Relaxed point defects in LaP7 (P21/c)

Each is one defect in a periodic cell, named by the atoms that it adds and removes. Nearby atoms may have rearranged, and its site needn't be the most stable one. Unless it was free, the lattice is the bulk crystal's, which may come from another functional.

In in place of one P atom (InLa8P55), loosely relaxed in r2SCAN:
64
Lattice="-6.5839 0 7.9767 -7.5111 0 -7.9753 0 -11.7608 0" pbc="T T T"
P -6.783 -1.181 -6.545
La -8.128 -9.99 -6.256
P -6.55 -7.228 -6.089
P -7.11 -3.293 -5.989
P -8.002 -6.281 -4.709
P -5.521 -9.882 -4.376
P -5.778 -3.668 -4.234
P -4.848 -0.143 -4.039
P -9.689 -11.65 -3.927
P -8.779 -8.099 -3.797
P -9.047 -1.924 -3.513
P -6.542 -5.474 -3.278
P -3.036 -4.701 -2.579
La -11.516 -7.848 -2.303
La -4.41 -7.665 -2.286
In -10.585 -4.773 -2.27
P -9.818 -10.468 -2.106
P -2.785 -10.447 -2.085
P -7.475 -8.447 -2.007
P -7.964 -4.457 -1.981
P -3.338 -2.579 -2.041
P -10.388 -2.275 -1.82
La -6.407 -1.787 -1.708
P -7.756 -10.56 -1.449
P -11.272 -11.372 -0.709
P -4.232 -11.378 -0.719
P -1.786 -7.801 -0.428
P -8.853 -7.709 -0.44
P -2.026 -2.221 -0.273
P -8.144 -5.668 -0.17
P -1.087 -5.785 -0.129
P -9.038 -2.116 -0.13
P -5.977 -6.005 0.035
P -13.018 -6.051 0.058
P -5.021 -9.566 0.209
P -12.046 -9.566 0.259
P -12.348 -4.018 0.382
P -5.255 -3.999 0.374
P -2.804 -0.427 0.725
P -9.856 -0.314 0.801
P -6.302 -1.218 1.478
La -7.696 -9.968 1.7
P -6.084 -7.22 1.844
P -10.737 -9.169 2.01
P -3.699 -9.2 1.96
P -6.592 -3.335 1.996
La -2.656 -4.131 2.066
P -4.236 -1.375 2.107
P -11.31 -1.322 2.11
La -9.708 -4.097 2.249
P -4.029 -7.077 2.515
P -11.088 -7.052 2.56
P -7.565 -6.319 3.226
P -5.072 -9.925 3.537
P -5.26 -3.756 3.783
P -4.352 -0.161 3.91
P -9.255 -11.619 4.061
P -8.323 -8.122 4.179
P -8.549 -1.877 4.356
P -6.115 -5.557 4.676
P -7.008 -8.513 5.96
P -7.558 -4.571 6.039
La -5.924 -1.776 6.256
P -7.302 -10.615 6.52

In in place of one P atom (InLa8P55, charge +2), loosely relaxed in r2SCAN:
64
Lattice="-6.5839 0 7.9767 -7.5111 0 -7.9753 0 -11.7608 0" pbc="T T T"
La -8.345 -9.735 -6.202
P -6.513 -7.192 -6.123
In -6.825 -3.15 -5.828
P -7.888 -6.188 -4.704
P -5.616 -9.859 -4.313
P -9.704 -11.63 -3.98
P -4.955 -0.132 -4.011
P -5.513 -3.762 -3.803
P -8.782 -7.951 -3.724
P -8.938 -1.87 -3.63
P -6.48 -5.559 -3.153
P -10.067 -4.745 -2.645
P -3.032 -4.674 -2.516
La -11.5 -7.681 -2.327
P -9.746 -10.421 -2.16
La -4.394 -7.689 -2.24
P -2.841 -10.449 -2.113
P -10.372 -2.634 -2.074
P -7.459 -8.421 -1.963
P -8.03 -4.601 -1.892
P -3.323 -2.567 -1.904
La -6.397 -1.794 -1.627
P -7.709 -10.559 -1.485
P -11.147 -11.493 -0.885
P -4.256 -11.379 -0.711
P -8.874 -7.822 -0.379
P -1.819 -7.716 -0.426
P -9.106 -2.37 -0.241
P -1.955 -2.185 -0.154
P -8.196 -5.794 -0.064
P -1.075 -5.718 -0.087
P -13.008 -6.049 0
P -6.024 -6.061 0.082
P -12.198 -4.051 0.14
P -5.062 -9.575 0.232
P -12.074 -9.901 0.3
P -5.346 -4.032 0.4
P -9.851 -0.573 0.686
P -2.822 -0.386 0.749
P -13.202 -0.082 0.924
P -6.365 -1.21 1.485
La -7.703 -10.037 1.729
P -6.142 -7.248 1.903
P -3.805 -9.204 2.022
P -6.691 -3.325 2.002
P -11.645 -1.094 1.988
P -10.778 -9.309 2.083
P -4.283 -1.363 2.08
La -2.819 -4.157 2.24
La -9.684 -4.243 2.27
P -11.044 -7.153 2.478
P -4.09 -7.09 2.574
P -7.587 -6.315 3.286
P -5.127 -9.936 3.619
P -5.371 -3.699 3.767
P -4.369 -0.177 3.904
P -9.347 -11.654 4.046
P -8.349 -8.132 4.197
P -8.658 -1.912 4.377
P -6.141 -5.499 4.713
P -7.04 -8.468 5.971
P -7.537 -4.503 6.092
La -5.962 -1.733 6.184
P -7.361 -10.572 6.502

In in place of one P atom (InLa8P55, charge +1, atomic moments summing to 0.5 μB), loosely relaxed in r2SCAN:
64
Lattice="-6.5839 0 7.9767 -7.5111 0 -7.9753 0 -11.7608 0" pbc="T T T"
P -6.774 -1.186 -6.549
La -8.125 -9.997 -6.264
P -6.546 -7.241 -6.09
P -7.121 -3.293 -5.991
P -8.018 -6.291 -4.725
P -5.516 -9.879 -4.39
P -5.829 -3.649 -4.204
P -4.842 -0.135 -4.043
P -9.692 -11.653 -3.934
P -8.783 -8.098 -3.795
P -9.04 -1.923 -3.512
P -6.545 -5.503 -3.301
P -3.049 -4.692 -2.562
La -11.498 -7.858 -2.313
La -4.389 -7.678 -2.271
In -10.611 -4.686 -2.307
P -9.815 -10.471 -2.112
P -2.772 -10.451 -2.091
P -7.463 -8.454 -2.017
P -7.96 -4.5 -1.988
P -3.341 -2.566 -2.034
P -10.384 -2.233 -1.812
La -6.391 -1.711 -1.72
P -7.753 -10.562 -1.457
P -11.269 -11.37 -0.708
P -4.228 -11.365 -0.717
P -8.855 -7.736 -0.45
P -1.776 -7.807 -0.422
P -2.027 -2.216 -0.271
P -8.155 -5.703 -0.157
P -1.086 -5.788 -0.133
P -9.034 -2.121 -0.121
P -5.989 -6.02 0.039
P -13.012 -6.053 0.064
P -5.018 -9.56 0.216
P -12.039 -9.561 0.255
P -12.332 -4.032 0.408
P -5.307 -3.992 0.365
P -2.805 -0.423 0.727
P -9.852 -0.312 0.806
P -6.305 -1.22 1.469
La -7.692 -9.973 1.706
P -6.085 -7.225 1.852
P -10.726 -9.168 2.003
P -3.692 -9.2 1.964
La -2.662 -4.137 2.046
P -6.606 -3.33 2.008
P -4.237 -1.377 2.102
P -11.304 -1.327 2.113
La -9.698 -4.113 2.271
P -4.029 -7.078 2.519
P -11.086 -7.055 2.56
P -7.564 -6.327 3.231
P -5.067 -9.923 3.541
P -5.26 -3.76 3.786
P -4.357 -0.163 3.908
P -9.249 -11.622 4.058
P -8.321 -8.13 4.181
P -8.548 -1.881 4.359
P -6.122 -5.553 4.68
P -7.003 -8.51 5.959
P -7.562 -4.565 6.043
La -5.93 -1.764 6.259
P -7.292 -10.615 6.519

In in place of one P atom (InLa8P55, charge -2), loosely relaxed in r2SCAN:
64
Lattice="-6.5839 0 7.9767 -7.5111 0 -7.9753 0 -11.7608 0" pbc="T T T"
P -6.811 -0.86 -6.7
La -8.095 -9.918 -6.272
P -6.518 -7.182 -6.088
In -7.272 -3.31 -5.978
P -7.985 -6.234 -4.725
P -5.519 -9.867 -4.372
P -4.877 -0.149 -4.08
P -9.72 -11.606 -3.912
P -5.625 -3.722 -3.942
P -8.731 -8.055 -3.766
P -9.044 -1.877 -3.624
P -6.506 -5.52 -3.2
P -10.036 -4.701 -2.638
P -3.021 -4.687 -2.564
La -4.39 -7.658 -2.256
La -11.415 -7.642 -2.268
P -9.832 -10.398 -2.09
P -2.791 -10.433 -2.103
P -7.427 -8.467 -1.988
P -10.404 -2.601 -2.029
P -3.372 -2.584 -1.985
P -8.014 -4.563 -1.899
La -6.423 -1.811 -1.736
P -7.758 -10.578 -1.46
P -4.232 -11.373 -0.725
P -11.287 -11.328 -0.719
P -8.82 -7.784 -0.409
P -1.747 -7.754 -0.414
P -2.04 -2.252 -0.217
P -9.094 -2.209 -0.25
P -8.173 -5.754 -0.072
P -12.94 -6.035 0.028
P -1.031 -5.743 -0.041
P -6.008 -6.024 0.091
P -5.008 -9.568 0.234
P -12.03 -9.487 0.202
P -12.09 -4.089 0.211
P -5.334 -3.998 0.406
P -9.871 -0.409 0.719
P -2.815 -0.435 0.728
P -6.354 -1.184 1.461
La -7.693 -9.999 1.707
P -6.101 -7.229 1.908
P -10.746 -9.18 2
P -3.7 -9.209 2
P -6.692 -3.289 2.008
P -11.435 -1.297 2.035
P -4.282 -1.354 2.099
La -2.76 -4.218 2.238
La -9.78 -4.108 2.264
P -4.03 -7.093 2.525
P -11.051 -7.068 2.58
P -7.554 -6.286 3.283
P -5.075 -9.901 3.586
P -5.375 -3.658 3.792
P -4.379 -0.153 3.922
P -9.286 -11.634 4.053
P -8.31 -8.106 4.196
P -8.595 -1.885 4.392
P -6.122 -5.466 4.732
P -6.981 -8.472 5.965
P -7.553 -4.529 6.133
La -5.93 -1.801 6.319
P -7.303 -10.581 6.493

In in place of one P atom (InLa8P55, charge -1, atomic moments summing to 0.5 μB), loosely relaxed in r2SCAN:
64
Lattice="-6.5839 0 7.9767 -7.5111 0 -7.9753 0 -11.7608 0" pbc="T T T"
P -6.814 -0.819 -6.708
La -8.104 -9.903 -6.264
P -6.507 -7.184 -6.074
In -7.153 -3.219 -5.943
P -7.939 -6.217 -4.692
P -5.519 -9.859 -4.368
P -4.878 -0.139 -4.073
P -9.717 -11.619 -3.932
P -5.61 -3.717 -3.926
P -8.742 -8.037 -3.766
P -9.022 -1.881 -3.615
P -6.495 -5.513 -3.173
P -10.057 -4.706 -2.604
P -3.021 -4.696 -2.554
La -11.43 -7.667 -2.27
La -4.386 -7.672 -2.249
P -9.821 -10.411 -2.114
P -2.789 -10.439 -2.102
P -7.436 -8.455 -1.987
P -10.397 -2.593 -2.024
P -3.366 -2.592 -1.969
P -8.022 -4.561 -1.883
La -6.416 -1.794 -1.713
P -7.756 -10.572 -1.472
P -4.227 -11.376 -0.721
P -11.28 -11.325 -0.735
P -8.826 -7.787 -0.402
P -1.762 -7.764 -0.411
P -2.032 -2.253 -0.201
P -9.094 -2.207 -0.246
P -8.171 -5.759 -0.063
P -1.041 -5.755 -0.057
P -12.961 -6.053 0.035
P -6.004 -6.03 0.09
P -5.011 -9.577 0.24
P -12.028 -9.494 0.206
P -12.128 -4.096 0.214
P -5.33 -4.002 0.405
P -9.869 -0.398 0.709
P -2.812 -0.434 0.734
P -6.353 -1.189 1.465
La -7.691 -10 1.715
P -6.097 -7.232 1.907
P -10.741 -9.183 2.002
P -3.702 -9.213 2.004
P -6.687 -3.296 2.007
P -11.437 -1.261 2.029
P -4.282 -1.356 2.097
La -2.796 -4.174 2.263
La -9.751 -4.12 2.266
P -4.034 -7.099 2.54
P -11.038 -7.068 2.574
P -7.554 -6.295 3.283
P -5.076 -9.908 3.59
P -5.374 -3.672 3.788
P -4.378 -0.163 3.921
P -9.284 -11.64 4.057
P -8.311 -8.114 4.2
P -8.601 -1.894 4.399
P -6.121 -5.482 4.727
P -6.986 -8.476 5.97
P -7.551 -4.536 6.121
La -5.944 -1.792 6.302
P -7.305 -10.583 6.503

In in place of one P atom (InLa8P55, charge +4), loosely relaxed in r2SCAN:
64
Lattice="-6.5839 0 7.9767 -7.5111 0 -7.9753 0 -11.7608 0" pbc="T T T"
P -6.812 -1.198 -6.536
La -8.169 -9.96 -6.35
P -6.569 -7.205 -6.1
P -7.175 -3.307 -5.979
P -8.06 -6.346 -4.713
P -5.597 -9.927 -4.481
P -5.843 -3.713 -4.246
P -9.537 -11.709 -4.063
P -4.886 -0.15 -4.004
P -8.826 -8.175 -3.735
P -9 -1.986 -3.616
P -6.649 -5.498 -3.272
P -10.144 -4.669 -2.55
P -3.056 -4.704 -2.606
La -4.405 -7.563 -2.332
La -11.563 -7.528 -2.279
P -2.784 -10.468 -2.101
P -10.494 -2.544 -2.075
P -7.486 -8.218 -1.985
P -3.333 -2.599 -2.001
P -8.098 -4.559 -1.877
La -6.315 -1.913 -1.698
In -9.052 -11.148 -1.63
P -6.706 -10.177 -1.334
P -4.152 -11.51 -0.734
P -11.463 -11.277 -0.577
P -8.882 -7.8 -0.359
P -1.827 -7.773 -0.412
P -9.138 -1.947 -0.399
P -2.029 -2.281 -0.222
P -1.135 -5.752 -0.105
P -8.209 -5.749 -0.05
P -4.911 -9.575 0.012
P -6.03 -6.027 0.035
P -13.067 -5.991 0.07
P -11.965 -9.382 0.238
P -5.329 -4.017 0.401
P -12.401 -3.949 0.371
P -2.746 -0.457 0.76
P -10.021 -0.355 0.834
P -6.299 -1.169 1.5
P -6.137 -7.267 1.831
La -7.694 -10.03 1.891
P -10.709 -9.148 2.032
P -6.682 -3.283 1.995
P -3.794 -9.238 2.066
P -4.229 -1.339 2.149
La -2.725 -4.21 2.196
P -11.382 -1.395 2.194
La -9.727 -4.151 2.274
P -4.094 -7.117 2.512
P -11.099 -7.041 2.553
P -7.573 -6.315 3.222
P -5.026 -9.919 3.697
P -5.356 -3.676 3.747
P -4.236 -0.157 3.991
P -9.286 -11.662 4.068
P -8.334 -8.107 4.2
P -8.59 -1.915 4.348
P -6.143 -5.484 4.656
P -7.027 -8.456 5.986
P -7.587 -4.567 6.046
La -6.014 -1.791 6.207
P -7.29 -10.58 6.498

In in place of one P atom (InLa8P55, charge +3, atomic moments summing to 0.5 μB), loosely relaxed in r2SCAN:
64
Lattice="-6.5839 0 7.9767 -7.5111 0 -7.9753 0 -11.7608 0" pbc="T T T"
P -6.809 -1.183 -6.526
La -8.172 -9.949 -6.335
P -6.564 -7.182 -6.091
P -7.174 -3.292 -5.973
P -8.061 -6.306 -4.715
P -5.585 -9.906 -4.464
P -5.846 -3.693 -4.237
P -9.578 -11.7 -4.106
P -4.873 -0.129 -4
P -8.836 -8.146 -3.769
P -9.023 -1.977 -3.639
P -6.644 -5.485 -3.261
P -10.141 -4.665 -2.554
P -3.063 -4.693 -2.595
La -4.42 -7.61 -2.281
La -11.553 -7.503 -2.293
P -2.793 -10.442 -2.081
P -10.501 -2.537 -2.088
P -7.5 -8.247 -2.024
P -3.345 -2.581 -2.002
P -8.095 -4.538 -1.871
In -9.106 -11.153 -1.706
La -6.286 -1.884 -1.702
P -6.809 -10.237 -1.441
P -4.193 -11.418 -0.695
P -11.469 -11.254 -0.584
P -8.884 -7.797 -0.388
P -1.806 -7.759 -0.42
P -9.149 -1.93 -0.411
P -2.04 -2.251 -0.228
P -8.21 -5.756 -0.055
P -1.121 -5.738 -0.107
P -6.028 -6.017 0.046
P -13.051 -5.975 0.072
P -4.963 -9.55 0.197
P -11.967 -9.36 0.247
P -5.342 -3.995 0.387
P -12.4 -3.929 0.377
P -2.777 -0.436 0.754
P -10.019 -0.327 0.819
P -6.328 -1.162 1.462
La -7.625 -9.99 1.864
P -6.1 -7.243 1.85
P -10.701 -9.124 2.03
P -6.694 -3.271 1.984
P -3.665 -9.172 2.065
P -4.266 -1.316 2.132
La -2.725 -4.178 2.193
P -11.37 -1.37 2.192
La -9.726 -4.142 2.288
P -4.056 -7.061 2.533
P -11.097 -7.023 2.578
P -7.557 -6.301 3.23
P -4.969 -9.865 3.671
P -5.37 -3.652 3.743
P -4.266 -0.127 3.966
P -9.275 -11.62 4.073
P -8.322 -8.096 4.193
P -8.601 -1.885 4.355
P -6.14 -5.461 4.667
P -7.011 -8.449 5.973
P -7.591 -4.543 6.048
La -6.02 -1.762 6.199
P -7.291 -10.568 6.495
